Relaxed structures from a DFT study of these cases:
- (1,3-cyclohexadiene)(p-cymene)ruthenium adsorbed on amorphous Al2O3 with 7.2 OH per nm²
- the reaction O-H* + Ru(cymene)(chd) → O-Ru(cymene)(chd·H)* (Ru(cymene)(chd) = (1,3-cyclohexadiene)(p-cymene)ruthenium) on amorphous Al2O3 with 7.2 OH per nm²
- the reaction Ru(cymene)(chd) → Ru(cymene)* + chd (Ru(cymene)(chd) = (1,3-cyclohexadiene)(p-cymene)ruthenium) on amorphous Al2O3 with 7.2 OH per nm²
- the reaction O-H* + Ru(cymene)(chd) → O-Ru(chd)(cymene·H)* (Ru(cymene)(chd) = (1,3-cyclohexadiene)(p-cymene)ruthenium) on amorphous Al2O3 with 7.2 OH per nm²

They can include metastable forms and reference structures, such as a clean host or a free molecule. Learned potentials proposed many of the starting structures, and made any amorphous part.

A slab (Al36C16H36O61Ru), relaxed in r2SCAN+rVV10 with the first 52 atoms held:
150
Lattice="10.3634 0 0 -0.0736 10.699 0 0 0 35" pbc="T T F"
H 0.559 4.656 6
H 9.607 0.713 6.198
H 5.632 10.403 6.731
O 0.467 5.129 6.828
O 9.748 10.666 6.761
H 9.216 6.821 7.071
O 5.081 10.394 7.52
H 5.85 3.325 7.611
H 1.074 0.032 7.696
O 8.667 6.339 7.703
O 9.895 2.857 7.856
O 7.309 9.059 7.923
O 7.394 1.112 8.008
O 5.21 2.731 8.013
O 2.407 3.369 8.13
Al 9.449 4.684 8.081
Al 1.776 5.05 8.104
O 2.843 6.349 8.106
Al 8.641 10.293 8.097
O 1.708 0.529 8.281
Al 1.059 2.227 8.485
Al 5.694 1.061 8.626
O 7.882 4.029 8.639
O 9.609 8.793 8.656
Al 8.473 2.212 8.85
Al 5.698 9.097 8.78
Al 8.071 7.672 8.858
O 3.776 9.044 9.201
Al 3.864 3.176 9.336
O 0.419 4.942 9.326
O 9.387 0.712 9.424
Al 3.141 7.388 9.432
O 4.031 1.361 9.509
O 6.329 7.542 9.528
Al 2.936 10.63 9.5
O 5.972 10.427 9.972
Al 6.879 4.149 10.114
O 0.801 2.328 10.245
O 5.134 4.168 10.174
Al 10.305 8.272 10.16
O 1.593 7.613 10.329
O 9.011 7.104 10.36
O 7.605 2.534 10.503
O 2.728 4.054 10.619
Al 0.226 0.58 10.739
O 4.096 6.629 10.674
Al 0.954 4.024 10.782
O 1.936 10.629 10.955
O 7.274 5.504 11.122
Al 5.875 6.843 11.183
O 9.971 9.604 11.252
Al 4.009 4.947 11.604
Al 5.88 10.117 11.639
Al 8.897 5.926 11.708
O 10.071 4.548 11.964
Al 8.008 1.812 12.09
Al 1.989 7.277 12.081
O 9.732 1.321 12.202
O 6.368 8.448 12.19
O 4.38 10.534 12.498
O 6.878 0.546 12.579
O 2.477 5.653 12.569
O 5.233 5.976 12.619
O 0.275 7.425 12.665
Al 2.544 10.397 12.687
O 4.486 3.608 12.799
Al 10.1 9.132 12.903
O 2.739 8.53 13.074
O 7.61 3.12 13.169
O 2.296 1.44 13.296
O 8.625 5.918 13.517
O 0.885 10.239 13.53
Al 0.367 1.224 13.723
Al 3.503 2.549 13.784
Al 6.012 3.345 13.787
Al 9.698 4.333 13.842
Al 7.071 8.509 13.867
Al 5.356 0.22 14.037
O 8.819 8.604 13.955
Al 2.256 5.394 14.298
Al 5.137 6.156 14.321
O 0.228 2.882 14.396
O 5.065 1.91 14.452
Al 9.946 7.039 14.457
O 0.556 5.517 14.559
H 1.611 3.331 14.82
O 2.579 3.711 14.798
O 6.497 7.147 14.798
O 6.617 9.979 14.789
O 9.395 0.84 14.924
O 6.03 4.721 14.921
O 3.493 6.555 14.89
Al 2.84 8.353 14.948
O 3.89 9.987 14.913
Al 7.646 5.626 15.101
O 0.973 8.05 15.171
O 8.632 4.141 15.358
Al 8.023 10.649 15.688
Al 9.213 2.492 15.802
O 8.853 6.746 15.947
H 3.915 10.115 15.88
H 0.793 8.429 16.04
O 7.609 1.562 16.347
H 8.561 7.59 16.352
H 4.871 1.574 16.621
O 2.996 8.622 16.699
O 8.427 9.392 16.825
H 2.466 0.608 16.959
H 7.068 1.74 17.131
H 4.842 4.641 17.149
H 2.639 2.31 17.339
O 10.058 2.447 17.314
H 5.005 7.13 17.336
H 2.856 7.921 17.333
H 0.345 3.119 17.515
C 4.46 1.222 17.562
H 7.072 3.819 17.624
H 2.766 5.748 17.642
H 8.898 9.637 17.623
C 2.949 1.309 17.656
H 6.526 6.366 17.832
H 5.95 10.329 17.802
C 4.766 5.109 18.137
C 5.465 6.472 18.076
C 5.186 0.176 18.227
C 3.286 5.258 18.469
C 6.739 3.615 18.638
H 2.819 4.284 18.63
H 5.409 6.973 19.047
H 1.852 0.135 19.121
C 2.496 1.024 19.091
H 8.459 2.387 19.082
C 5.517 4.205 19.085
Ru 5.411 1.982 19.349
H 3.131 5.865 19.366
H 1.891 1.849 19.477
C 7.528 2.789 19.472
C 4.697 10.658 19.57
C 3.703 0.816 19.987
H 5.223 9.973 20.227
C 5.099 3.917 20.397
C 7.089 2.477 20.781
H 4.159 4.304 20.767
H 3.486 0.823 21.053
H 8.475 0.873 21.097
C 5.861 3.036 21.22
C 7.903 1.596 21.678
H 5.482 2.771 22.2
H 8.613 2.19 22.261
H 7.267 1.055 22.38

A slab (Al36C16H36O61Ru), relaxed in r2SCAN+rVV10 with the first 52 atoms held:
150
Lattice="10.3634 0 0 -0.0736 10.699 0 0 0 35" pbc="T T F"
H 0.559 4.656 6
H 9.607 0.713 6.198
H 5.632 10.403 6.731
O 0.467 5.129 6.828
O 9.748 10.666 6.761
H 9.216 6.821 7.071
O 5.081 10.394 7.52
H 5.85 3.325 7.611
H 1.074 0.032 7.696
O 8.667 6.339 7.703
O 9.895 2.857 7.856
O 7.309 9.059 7.923
O 7.394 1.112 8.008
O 5.21 2.731 8.013
O 2.407 3.369 8.13
Al 9.449 4.684 8.081
Al 1.776 5.05 8.104
O 2.843 6.349 8.106
Al 8.641 10.293 8.097
O 1.708 0.529 8.281
Al 1.059 2.227 8.485
Al 5.694 1.061 8.626
O 7.882 4.029 8.639
O 9.609 8.793 8.656
Al 8.473 2.212 8.85
Al 5.698 9.097 8.78
Al 8.071 7.672 8.858
O 3.776 9.044 9.201
Al 3.864 3.176 9.336
O 0.419 4.942 9.326
O 9.387 0.712 9.424
Al 3.141 7.388 9.432
O 4.031 1.361 9.509
O 6.329 7.542 9.528
Al 2.936 10.63 9.5
O 5.972 10.427 9.972
Al 6.879 4.149 10.114
O 0.801 2.328 10.245
O 5.134 4.168 10.174
Al 10.305 8.272 10.16
O 1.593 7.613 10.329
O 9.011 7.104 10.36
O 7.605 2.534 10.503
O 2.728 4.054 10.619
Al 0.226 0.58 10.739
O 4.096 6.629 10.674
Al 0.954 4.024 10.782
O 1.936 10.629 10.955
O 7.274 5.504 11.122
Al 5.875 6.843 11.183
O 9.971 9.604 11.252
Al 4.009 4.947 11.604
Al 5.889 10.125 11.644
Al 8.888 5.936 11.71
O 10.052 4.549 11.953
Al 8.024 1.816 12.086
Al 1.989 7.27 12.083
O 9.748 1.321 12.214
O 6.375 8.451 12.195
O 4.39 10.532 12.508
O 6.892 0.558 12.576
O 2.473 5.649 12.559
O 5.231 5.969 12.613
O 4.528 3.554 12.748
O 0.271 7.426 12.673
Al 2.551 10.391 12.691
Al 10.09 9.126 12.898
O 2.738 8.53 13.069
O 7.662 3.123 13.185
O 2.309 1.42 13.325
O 8.608 5.926 13.528
O 0.878 10.219 13.538
Al 0.397 1.199 13.718
Al 3.503 2.581 13.809
Al 6.027 3.327 13.764
Al 9.647 4.355 13.812
Al 7.068 8.506 13.876
O 8.818 8.624 13.97
Al 5.343 0.23 14.053
O 0.296 2.913 14.33
Al 2.263 5.352 14.297
Al 5.137 6.13 14.314
O 5.077 1.912 14.493
O 0.546 5.502 14.536
Al 9.965 7.037 14.464
H 1.227 3.247 14.644
O 2.638 3.737 14.772
O 6.488 7.144 14.802
O 6.623 9.995 14.794
O 9.405 0.922 14.944
O 6.05 4.705 14.884
O 3.499 6.552 14.87
Al 2.862 8.318 14.94
O 3.881 9.985 14.916
Al 7.639 5.629 15.159
O 1.007 8.034 15.196
O 8.658 4.133 15.369
Al 8.045 10.656 15.674
Al 9.182 2.512 15.888
O 8.878 6.756 15.949
H 3.891 10.04 15.889
H 0.89 8.248 16.131
O 7.626 1.562 16.404
H 8.585 7.591 16.369
O 3.051 8.536 16.717
H 3.192 4.119 16.846
O 8.459 9.412 16.812
H 5.726 7.288 17.045
H 6.511 4.822 17.102
H 7.067 1.751 17.16
H 3.438 7.816 17.222
H 4.699 2.395 17.282
O 10.198 2.478 17.274
H 2.414 1.491 17.606
H 0.245 3.277 17.604
H 2.093 6.231 17.59
H 8.914 9.648 17.622
H 3.602 0.195 17.872
C 3.175 4.377 17.899
C 6.02 6.763 17.946
C 6.572 5.435 18.002
C 3.236 1.157 18.243
C 4.362 2.197 18.308
C 2.562 5.579 18.322
H 8.663 5.629 18.473
H 5.943 0.761 18.657
C 3.792 3.497 18.827
H 7.973 4.09 18.928
C 7.764 5.163 18.901
C 5.544 1.673 19.115
Ru 4.683 5.551 19.066
H 2.825 0.984 19.242
H 6.339 2.42 19.197
C 5.827 7.341 19.235
H 1.958 7.981 19.353
H 5.339 8.303 19.354
C 2.548 5.947 19.691
H 5.249 1.394 20.129
C 1.902 7.224 20.138
C 3.799 3.858 20.192
C 7.48 5.701 20.309
C 6.179 6.479 20.322
H 0.848 7.06 20.375
C 3.2 5.086 20.606
H 8.304 6.337 20.66
H 4.285 3.231 20.927
H 7.405 4.878 21.025
H 2.387 7.616 21.032
H 5.855 6.802 21.309
H 3.266 5.379 21.647

A slab (Al36C16H36O61Ru), relaxed in r2SCAN+rVV10 with the first 52 atoms held:
150
Lattice="10.3634 0 0 -0.0736 10.699 0 0 0 35" pbc="T T F"
H 0.559 4.656 6
H 9.607 0.713 6.198
H 5.632 10.403 6.731
O 0.467 5.129 6.828
O 9.748 10.666 6.761
H 9.216 6.821 7.071
O 5.081 10.394 7.52
H 5.85 3.325 7.611
H 1.074 0.032 7.696
O 8.667 6.339 7.703
O 9.895 2.857 7.856
O 7.309 9.059 7.923
O 7.394 1.112 8.008
O 5.21 2.731 8.013
O 2.407 3.369 8.13
Al 9.449 4.684 8.081
Al 1.776 5.05 8.104
O 2.843 6.349 8.106
Al 8.641 10.293 8.097
O 1.708 0.529 8.281
Al 1.059 2.227 8.485
Al 5.694 1.061 8.626
O 7.882 4.029 8.639
O 9.609 8.793 8.656
Al 8.473 2.212 8.85
Al 5.698 9.097 8.78
Al 8.071 7.672 8.858
O 3.776 9.044 9.201
Al 3.864 3.176 9.336
O 0.419 4.942 9.326
O 9.387 0.712 9.424
Al 3.141 7.388 9.432
O 4.031 1.361 9.509
O 6.329 7.542 9.528
Al 2.936 10.63 9.5
O 5.972 10.427 9.972
Al 6.879 4.149 10.114
O 0.801 2.328 10.245
O 5.134 4.168 10.174
Al 10.305 8.272 10.16
O 1.593 7.613 10.329
O 9.011 7.104 10.36
O 7.605 2.534 10.503
O 2.728 4.054 10.619
Al 0.226 0.58 10.739
O 4.096 6.629 10.674
Al 0.954 4.024 10.782
O 1.936 10.629 10.955
O 7.274 5.504 11.122
Al 5.875 6.843 11.183
O 9.971 9.604 11.252
Al 4.009 4.947 11.604
Al 5.886 10.123 11.643
Al 8.887 5.933 11.699
O 10.054 4.549 11.95
Al 8.012 1.814 12.088
Al 1.993 7.269 12.086
O 9.743 1.328 12.207
O 6.37 8.449 12.193
O 4.387 10.537 12.501
O 6.894 0.548 12.573
O 2.473 5.646 12.567
O 5.239 5.967 12.616
O 0.279 7.437 12.68
Al 2.551 10.395 12.697
O 4.503 3.575 12.78
Al 10.087 9.133 12.897
O 2.745 8.53 13.068
O 7.625 3.118 13.181
O 2.299 1.431 13.317
O 8.617 5.935 13.507
O 0.876 10.223 13.539
Al 0.39 1.203 13.708
Al 3.486 2.585 13.835
Al 6.007 3.334 13.786
Al 9.678 4.369 13.802
Al 7.061 8.514 13.874
O 8.813 8.625 13.964
Al 5.325 0.235 14.052
O 0.293 2.912 14.336
Al 2.269 5.349 14.313
Al 5.138 6.135 14.32
O 5.066 1.915 14.498
O 0.549 5.515 14.528
Al 9.975 7.052 14.464
H 1.25 3.247 14.646
O 2.599 3.724 14.805
O 6.493 7.147 14.802
O 6.602 9.997 14.789
O 9.373 0.915 14.908
O 6.055 4.716 14.918
O 3.503 6.546 14.867
Al 2.871 8.321 14.934
O 3.835 10.029 14.9
Al 7.648 5.635 15.091
O 1.015 8.039 15.212
O 8.662 4.144 15.33
Al 8.027 10.649 15.67
Al 9.142 2.51 15.834
O 8.861 6.755 15.936
H 3.845 10.094 15.873
H 0.902 8.247 16.15
H 8.568 7.607 16.33
O 7.641 1.565 16.409
O 3.142 8.536 16.681
O 8.428 9.383 16.784
H 2.327 1.307 17.132
H 0.55 3.195 17.149
H 0.572 5.462 17.137
H 7.154 1.778 17.209
O 10.245 2.505 17.185
H 3.375 7.784 17.222
H 0.531 10.521 17.16
H 8.937 9.6 17.569
H 2.079 6.164 17.722
H 1.876 4.417 17.762
C 1.351 5.367 17.9
C 2.269 0.822 18.113
H 8.637 5.522 18.079
C 1.044 10.498 18.129
H 1.446 9.484 18.24
H 3.227 0.307 18.261
H 6.841 3.794 18.312
C 8.752 4.655 18.72
C 7.797 3.708 18.828
H 9.954 7.251 18.812
H 7.05 0.814 18.902
H 2.763 2.728 19.123
C 0.129 0.105 19.233
C 2.074 1.886 19.177
C 0.753 5.479 19.303
H 9.528 10.171 19.269
Ru 10.282 2.239 19.425
C 9.977 4.498 19.513
H 1.17 7.602 19.513
C 0.316 6.923 19.563
C 8.053 2.573 19.721
C 7.045 1.456 19.791
H 6.022 1.835 19.913
H 1.535 5.223 20.028
C 0.582 0.549 20.512
C 1.621 1.526 20.476
H 10.212 7.029 20.545
H 7.255 0.793 20.632
C 9.835 3.853 20.779
C 8.843 2.85 20.886
H 0.109 0.26 21.444
H 1.954 2.022 21.382
H 0.135 4.076 21.61
H 8.711 2.29 21.806

A slab (Al36C16H36O61Ru), relaxed in r2SCAN+rVV10 with the first 52 atoms held:
150
Lattice="10.3634 0 0 -0.0736 10.699 0 0 0 35" pbc="T T F"
H 0.559 4.656 6
H 9.607 0.713 6.198
H 5.632 10.403 6.731
O 0.467 5.129 6.828
O 9.748 10.666 6.761
H 9.216 6.821 7.071
O 5.081 10.394 7.52
H 5.85 3.325 7.611
H 1.074 0.032 7.696
O 8.667 6.339 7.703
O 9.895 2.857 7.856
O 7.309 9.059 7.923
O 7.394 1.112 8.008
O 5.21 2.731 8.013
O 2.407 3.369 8.13
Al 9.449 4.684 8.081
Al 1.776 5.05 8.104
O 2.843 6.349 8.106
Al 8.641 10.293 8.097
O 1.708 0.529 8.281
Al 1.059 2.227 8.485
Al 5.694 1.061 8.626
O 7.882 4.029 8.639
O 9.609 8.793 8.656
Al 8.473 2.212 8.85
Al 5.698 9.097 8.78
Al 8.071 7.672 8.858
O 3.776 9.044 9.201
Al 3.864 3.176 9.336
O 0.419 4.942 9.326
O 9.387 0.712 9.424
Al 3.141 7.388 9.432
O 4.031 1.361 9.509
O 6.329 7.542 9.528
Al 2.936 10.63 9.5
O 5.972 10.427 9.972
Al 6.879 4.149 10.114
O 0.801 2.328 10.245
O 5.134 4.168 10.174
Al 10.305 8.272 10.16
O 1.593 7.613 10.329
O 9.011 7.104 10.36
O 7.605 2.534 10.503
O 2.728 4.054 10.619
Al 0.226 0.58 10.739
O 4.096 6.629 10.674
Al 0.954 4.024 10.782
O 1.936 10.629 10.955
O 7.274 5.504 11.122
Al 5.875 6.843 11.183
O 9.971 9.604 11.252
Al 4.009 4.947 11.604
Al 5.885 10.112 11.632
Al 8.894 5.927 11.706
O 10.068 4.55 11.962
Al 8.002 1.818 12.093
Al 1.987 7.274 12.079
O 9.723 1.317 12.203
O 6.371 8.447 12.188
O 4.383 10.541 12.464
O 6.863 0.555 12.584
O 2.473 5.65 12.57
O 5.237 5.975 12.62
O 0.277 7.435 12.675
Al 2.553 10.4 12.701
O 4.485 3.61 12.81
Al 10.097 9.141 12.903
O 2.742 8.526 13.061
O 7.593 3.118 13.177
O 2.286 1.455 13.29
O 8.622 5.929 13.514
O 0.888 10.24 13.532
Al 0.365 1.225 13.721
Al 3.49 2.561 13.792
Al 6.003 3.347 13.812
Al 9.7 4.344 13.84
Al 7.066 8.51 13.867
Al 5.354 0.248 13.996
O 8.813 8.616 13.953
Al 2.255 5.41 14.306
Al 5.134 6.159 14.322
O 0.215 2.884 14.389
O 5.043 1.915 14.485
Al 9.949 7.048 14.458
O 0.552 5.519 14.559
H 1.604 3.346 14.831
O 2.57 3.722 14.81
O 6.493 7.153 14.806
O 6.582 9.98 14.777
O 3.783 10.071 14.827
O 9.398 0.834 14.928
O 6.025 4.729 14.938
O 3.497 6.569 14.878
Al 2.821 8.366 14.932
Al 7.648 5.635 15.098
O 0.98 8.036 15.184
O 8.633 4.156 15.352
H 3.623 10.398 15.727
Al 8 10.662 15.669
Al 9.204 2.5 15.783
O 8.851 6.762 15.945
H 0.902 8.201 16.134
O 7.582 1.597 16.278
H 8.548 7.606 16.341
H 5.442 0.447 16.667
O 2.854 8.562 16.691
O 8.359 9.422 16.837
H 3.374 1.843 17.019
H 6.994 1.794 17.023
H 3.627 8.848 17.18
O 10.043 2.458 17.301
H 4.142 4.81 17.291
H 0.252 3.187 17.537
H 6.341 4.101 17.464
H 8.983 9.641 17.532
C 4.875 0.41 17.587
C 3.661 1.147 17.81
H 1.822 5.1 17.92
H 1.838 10.595 17.919
H 2.307 3.437 18.331
H 3.439 7 18.267
C 3.918 4.893 18.361
C 6.17 3.757 18.48
C 2.51 0.534 18.583
C 2.461 4.491 18.566
H 5.155 6.68 18.575
H 8.111 2.781 18.654
H 6.258 9.908 18.712
C 5.301 10.419 18.732
C 4.137 6.347 18.792
H 1.843 1.329 18.92
Ru 5.243 1.808 19.135
C 7.158 2.983 19.139
C 4.918 4.023 19.084
H 2.132 4.664 19.594
H 2.73 9.365 19.663
C 2.975 10.431 19.774
H 3.975 6.45 19.869
C 4.479 10.591 19.89
C 4.681 3.533 20.398
H 8.653 1.227 20.462
C 6.936 2.508 20.457
H 2.578 0.061 20.703
H 4.906 10.253 20.833
H 3.731 3.708 20.885
C 5.685 2.782 21.061
C 7.99 1.721 21.173
H 7.547 0.965 21.822
H 8.603 2.379 21.796
H 5.472 2.365 22.039

A slab (Al36C16H36O61Ru), relaxed in r2SCAN+rVV10 with the first 52 atoms held:
150
Lattice="10.3634 0 0 -0.0736 10.699 0 0 0 35" pbc="T T F"
H 0.559 4.656 6
H 9.607 0.713 6.198
H 5.632 10.403 6.731
O 0.467 5.129 6.828
O 9.748 10.666 6.761
H 9.216 6.821 7.071
O 5.081 10.394 7.52
H 5.85 3.325 7.611
H 1.074 0.032 7.696
O 8.667 6.339 7.703
O 9.895 2.857 7.856
O 7.309 9.059 7.923
O 7.394 1.112 8.008
O 5.21 2.731 8.013
O 2.407 3.369 8.13
Al 9.449 4.684 8.081
Al 1.776 5.05 8.104
O 2.843 6.349 8.106
Al 8.641 10.293 8.097
O 1.708 0.529 8.281
Al 1.059 2.227 8.485
Al 5.694 1.061 8.626
O 7.882 4.029 8.639
O 9.609 8.793 8.656
Al 8.473 2.212 8.85
Al 5.698 9.097 8.78
Al 8.071 7.672 8.858
O 3.776 9.044 9.201
Al 3.864 3.176 9.336
O 0.419 4.942 9.326
O 9.387 0.712 9.424
Al 3.141 7.388 9.432
O 4.031 1.361 9.509
O 6.329 7.542 9.528
Al 2.936 10.63 9.5
O 5.972 10.427 9.972
Al 6.879 4.149 10.114
O 0.801 2.328 10.245
O 5.134 4.168 10.174
Al 10.305 8.272 10.16
O 1.593 7.613 10.329
O 9.011 7.104 10.36
O 7.605 2.534 10.503
O 2.728 4.054 10.619
Al 0.226 0.58 10.739
O 4.096 6.629 10.674
Al 0.954 4.024 10.782
O 1.936 10.629 10.955
O 7.274 5.504 11.122
Al 5.875 6.843 11.183
O 9.971 9.604 11.252
Al 4.009 4.947 11.604
Al 5.883 10.122 11.643
Al 8.89 5.933 11.699
O 10.054 4.547 11.95
Al 8.01 1.815 12.088
Al 1.993 7.268 12.085
O 9.74 1.327 12.208
O 6.369 8.451 12.195
O 4.386 10.537 12.503
O 6.889 0.549 12.575
O 2.472 5.645 12.566
O 5.236 5.969 12.619
O 0.273 7.427 12.669
Al 2.552 10.395 12.694
O 4.503 3.573 12.777
Al 10.093 9.126 12.896
O 2.738 8.532 13.069
O 7.621 3.119 13.178
O 2.303 1.427 13.322
O 8.615 5.928 13.507
O 0.875 10.225 13.539
Al 0.392 1.205 13.706
Al 3.489 2.583 13.836
Al 6.006 3.339 13.784
Al 9.675 4.364 13.801
Al 7.063 8.518 13.876
Al 5.34 0.238 14.049
O 8.815 8.621 13.959
O 0.298 2.914 14.33
Al 2.269 5.349 14.312
Al 5.132 6.144 14.324
O 5.071 1.916 14.501
O 0.548 5.513 14.533
Al 9.965 7.044 14.458
H 1.254 3.248 14.639
O 2.604 3.725 14.805
O 6.491 7.15 14.8
O 6.62 10.007 14.794
O 9.385 0.922 14.92
O 6.048 4.719 14.918
O 3.493 6.554 14.867
Al 2.861 8.327 14.941
O 3.868 10.01 14.907
Al 7.643 5.63 15.09
O 0.993 8.043 15.196
O 8.655 4.132 15.327
Al 8.047 10.644 15.68
Al 9.161 2.514 15.854
O 8.855 6.748 15.93
H 3.871 10.096 15.877
H 0.816 8.406 16.074
H 8.563 7.602 16.323
O 7.689 1.541 16.474
O 3.11 8.575 16.68
O 8.459 9.353 16.763
H 0.586 3.261 17.114
H 2.353 1.225 17.235
O 10.305 2.55 17.175
H 1.042 5.553 17.194
H 0.484 10.54 17.171
H 7.217 1.712 17.293
H 2.963 7.857 17.293
H 8.934 9.553 17.572
H 2.072 4.236 17.807
H 2.634 5.891 17.896
C 1.742 5.262 17.985
H 9.08 5.717 17.991
H 7.105 4.191 18.109
C 2.229 0.735 18.208
C 0.944 10.485 18.164
H 1.276 9.447 18.298
H 3.149 0.164 18.385
C 8.002 4.025 18.704
C 9.059 4.862 18.654
H 0.132 7.3 18.887
H 6.097 2.221 18.978
C 10.357 0.154 19.217
H 7.238 0.885 19.228
H 9.349 10.286 19.204
C 2.047 1.8 19.271
H 2.79 2.597 19.261
Ru 10.293 2.301 19.413
C 1.099 5.414 19.365
C 10.213 4.565 19.509
C 6.933 1.871 19.595
C 8.064 2.875 19.606
C 0.812 6.892 19.642
H 1.731 7.484 19.614
H 1.819 5.058 20.112
C 0.406 0.561 20.521
C 1.512 1.462 20.546
H 6.523 1.707 20.595
H 0.345 7.034 20.618
C 8.83 3.046 20.803
C 9.933 3.932 20.759
H 10.228 0.303 21.425
H 1.833 1.928 21.471
H 0.203 4.079 21.629
H 8.59 2.499 21.709

A slab (Al36C16H36O61Ru), relaxed in r2SCAN+rVV10 with the first 52 atoms held:
150
Lattice="10.3634 0 0 -0.0736 10.699 0 0 0 35" pbc="T T F"
H 0.559 4.656 6
H 9.607 0.713 6.198
H 5.632 10.403 6.731
O 0.467 5.129 6.828
O 9.748 10.666 6.761
H 9.216 6.821 7.071
O 5.081 10.394 7.52
H 5.85 3.325 7.611
H 1.074 0.032 7.696
O 8.667 6.339 7.703
O 9.895 2.857 7.856
O 7.309 9.059 7.923
O 7.394 1.112 8.008
O 5.21 2.731 8.013
O 2.407 3.369 8.13
Al 9.449 4.684 8.081
Al 1.776 5.05 8.104
O 2.843 6.349 8.106
Al 8.641 10.293 8.097
O 1.708 0.529 8.281
Al 1.059 2.227 8.485
Al 5.694 1.061 8.626
O 7.882 4.029 8.639
O 9.609 8.793 8.656
Al 8.473 2.212 8.85
Al 5.698 9.097 8.78
Al 8.071 7.672 8.858
O 3.776 9.044 9.201
Al 3.864 3.176 9.336
O 0.419 4.942 9.326
O 9.387 0.712 9.424
Al 3.141 7.388 9.432
O 4.031 1.361 9.509
O 6.329 7.542 9.528
Al 2.936 10.63 9.5
O 5.972 10.427 9.972
Al 6.879 4.149 10.114
O 0.801 2.328 10.245
O 5.134 4.168 10.174
Al 10.305 8.272 10.16
O 1.593 7.613 10.329
O 9.011 7.104 10.36
O 7.605 2.534 10.503
O 2.728 4.054 10.619
Al 0.226 0.58 10.739
O 4.096 6.629 10.674
Al 0.954 4.024 10.782
O 1.936 10.629 10.955
O 7.274 5.504 11.122
Al 5.875 6.843 11.183
O 9.971 9.604 11.252
Al 4.009 4.947 11.604
Al 5.885 10.119 11.642
Al 8.894 5.933 11.702
O 10.056 4.547 11.952
Al 8.017 1.813 12.085
Al 1.988 7.269 12.087
O 9.744 1.328 12.208
O 6.374 8.447 12.193
O 4.388 10.526 12.509
O 6.89 0.549 12.576
O 2.48 5.652 12.572
O 5.231 5.972 12.622
O 4.516 3.561 12.746
O 0.263 7.414 12.659
Al 2.55 10.395 12.687
Al 10.099 9.117 12.898
O 2.721 8.539 13.077
O 7.637 3.127 13.166
O 2.318 1.418 13.331
O 8.612 5.918 13.514
O 0.869 10.232 13.54
Al 0.394 1.215 13.712
Al 6.014 3.34 13.75
Al 3.501 2.587 13.819
Al 9.672 4.35 13.811
Al 7.066 8.502 13.873
Al 5.363 0.227 14.046
O 8.817 8.614 13.962
O 0.327 2.925 14.312
Al 2.271 5.352 14.315
Al 5.121 6.147 14.326
O 5.085 1.911 14.472
O 0.551 5.508 14.54
Al 9.956 7.029 14.464
H 1.255 3.251 14.639
O 2.659 3.745 14.798
O 6.488 7.142 14.805
O 6.641 9.99 14.791
O 9.39 0.954 14.924
O 6.038 4.71 14.898
O 3.484 6.577 14.886
O 3.933 9.959 14.933
Al 2.836 8.341 14.957
Al 7.634 5.621 15.093
O 0.964 8.051 15.184
O 8.638 4.116 15.339
Al 8.081 10.626 15.656
Al 9.107 2.5 15.914
O 8.851 6.716 15.943
H 3.996 9.999 15.905
H 0.719 8.511 15.998
H 8.594 7.579 16.336
O 7.623 1.487 16.452
H 5.187 2.761 16.6
O 3.012 8.627 16.715
O 8.666 9.352 16.695
H 3.293 1.189 16.869
H 7.051 1.567 17.235
O 10.098 2.549 17.317
H 4.851 5.913 17.287
H 2.886 7.891 17.314
C 4.659 2.733 17.543
H 0.308 3.302 17.462
H 6.724 4.241 17.458
H 8.73 9.539 17.634
C 3.576 1.839 17.69
H 6.363 6.685 17.805
H 6.338 10.133 17.804
C 5.595 5.957 18.086
C 6.203 4.576 18.363
H 1.908 10.542 18.514
C 5.097 3.572 18.599
H 8.476 0.545 18.754
H 0.838 1.168 18.771
C 6.35 10.548 18.813
C 2.89 1.729 18.93
H 5.098 6.341 18.982
C 1.784 0.737 19.11
H 8.027 5.342 19.226
Ru 5.042 1.453 19.35
H 4.533 9.365 19.319
C 7.806 0.008 19.434
C 7.229 4.645 19.489
H 8.176 9.714 19.61
C 5.281 10.078 19.649
H 7.67 3.664 19.666
C 4.368 3.498 19.82
C 3.266 2.626 19.971
H 1.688 0.447 20.158
H 6.778 4.994 20.421
H 8.26 1.721 20.684
H 4.682 4.095 20.669
C 7.711 0.779 20.756
C 5.279 0.036 20.908
H 2.763 2.565 20.929
C 6.263 1.064 21.091
H 8.18 0.212 21.572
H 4.386 10.552 21.595
H 6.114 1.718 21.949
